Relaxed crystal structures

Na4Ga3Ge3O12Br (P-43n), relaxed in r2SCAN:
{"group": "P-43n", "cell": {"a": 9.177}, "sites": [["Na", "8e", 0.1771, 0.1771, 0.1771], ["Ga", "6c", 0.25, 0.5, 0], ["Ge", "6d", 0.25, 0, 0.5], ["O", "24i", 0.0785, 0.3602, 0.6469], ["Br", "2a", 0, 0, 0]]}

Na4Al3Ge3O12Br (P-43n), relaxed in r2SCAN:
{"group": "P-43n", "cell": {"a": 9.091}, "sites": [["Na", "8e", 0.1808, 0.1808, 0.1808], ["Al", "6c", 0.25, 0.5, 0], ["Ge", "6d", 0.25, 0, 0.5], ["O", "24i", 0.0704, 0.3559, 0.6446], ["Br", "2a", 0, 0, 0]]}

Na4Ga3Ge3O12Cl (P-43n), relaxed in r2SCAN:
{"group": "P-43n", "cell": {"a": 9.117}, "sites": [["Na", "8e", 0.1696, 0.1696, 0.1696], ["Ga", "6c", 0.25, 0.5, 0], ["Ge", "6d", 0.25, 0, 0.5], ["O", "24i", 0.0824, 0.3615, 0.6457], ["Cl", "2a", 0, 0, 0]]}

Na4Li3Mo3O12Cl (P-43n), relaxed in r2SCAN:
{"group": "P-43n", "cell": {"a": 9.312}, "sites": [["Na", "8e", 0.1673, 0.1673, 0.1673], ["Li", "6c", 0.25, 0.5, 0], ["Mo", "6d", 0.25, 0, 0.5], ["O", "24i", 0.0895, 0.3714, 0.6428], ["Cl", "2a", 0, 0, 0]]}

Na4Zn3V3O12Cl (P-43n), relaxed in r2SCAN:
{"group": "P-43n", "cell": {"a": 9.228}, "sites": [["Na", "8e", 0.1688, 0.1688, 0.1688], ["Zn", "6c", 0.25, 0.5, 0], ["V", "6d", 0.25, 0, 0.5], ["O", "24i", 0.0859, 0.3719, 0.6468], ["Cl", "2a", 0, 0, 0]]}

Na4Cd3V3O12Cl (P-43n), relaxed in r2SCAN:
{"group": "P-43n", "cell": {"a": 9.506}, "sites": [["Na", "8e", 0.1637, 0.1637, 0.1637], ["Cd", "6c", 0.25, 0.5, 0], ["V", "6d", 0.25, 0, 0.5], ["O", "24i", 0.1001, 0.3884, 0.6498], ["Cl", "2a", 0, 0, 0]]}

Na4Zn3(AsO4)3Cl (P-43n), relaxed in r2SCAN:
{"group": "P-43n", "cell": {"a": 9.172}, "sites": [["Na", "8e", 0.168, 0.168, 0.168], ["Zn", "6c", 0.25, 0.5, 0], ["As", "6d", 0.25, 0, 0.5], ["O", "24i", 0.0868, 0.3722, 0.6496], ["Cl", "2a", 0, 0, 0]]}

Na4Ga3Ti3O12Cl (P-43n), relaxed in r2SCAN:
{"group": "P-43n", "cell": {"a": 9.286}, "sites": [["Na", "8e", 0.1704, 0.1704, 0.1704], ["Ga", "6c", 0.25, 0.5, 0], ["Ti", "6d", 0.25, 0, 0.5], ["O", "24i", 0.0827, 0.3605, 0.6412], ["Cl", "2a", 0, 0, 0]]}

Na4Ga3Ti3O12I (P-43n), relaxed in r2SCAN:
{"group": "P-43n", "cell": {"a": 9.443}, "sites": [["Na", "8e", 0.1896, 0.1896, 0.1896], ["Ga", "6c", 0.25, 0.5, 0], ["Ti", "6d", 0.25, 0, 0.5], ["O", "24i", 0.0728, 0.3572, 0.6443], ["I", "2a", 0, 0, 0]]}

Na4Ga3Si3O12Br (P-43n), relaxed in r2SCAN:
{"group": "P-43n", "cell": {"a": 9.001}, "sites": [["Na", "8e", 0.1809, 0.1809, 0.1809], ["Ga", "6c", 0.25, 0.5, 0], ["Si", "6d", 0.25, 0, 0.5], ["O", "24i", 0.0697, 0.365, 0.6517], ["Br", "2a", 0, 0, 0]]}

Na4Zn3V3O12Cl (P63), relaxed in r2SCAN:
{"group": "P6_3", "cell": {"a": 13.457, "c": 5.631}, "sites": [["V", "6c", 0.3297, 0.4157, 0.75], ["Zn", "6c", 0.0686, 0.4099, 0.753], ["O", "6c", 0.2014, 0.3987, 0.6542], ["O", "6c", 0.1302, 0.5729, 0.7095], ["O", "6c", 0.0343, 0.3687, 0.0822], ["O", "6c", 0.3213, 0.3802, 0.0447], ["Na", "2b", "2/3", "1/3", 0.1997], ["Na", "6c", 0.2089, 0.4337, 0.2521], ["Cl", "2b", "2/3", "1/3", 0.7031]]}

Na4Zn3V3O12Cl (R3c), relaxed in r2SCAN:
{"group": "R3c", "cell": {"a": 12.428, "c": 15.724}, "sites": [["Cl", "6a", 0, 0, 0.9552], ["Na", "6a", 0, 0, 0.1315], ["Zn", "18b", 0.2254, 0.0921, 0.9377], ["Na", "18b", 0.016, 0.2159, 0.2471], ["V", "18b", 0.7173, -0.0071, 0.2534], ["O", "18b", 0.8542, 0.0233, 0.2129], ["O", "18b", 0.2692, 0.9988, 0.8629], ["O", "18b", 0.8999, 0.1776, 0.0535], ["O", "18b", -0.0021, 0.7576, 0.8869]]}
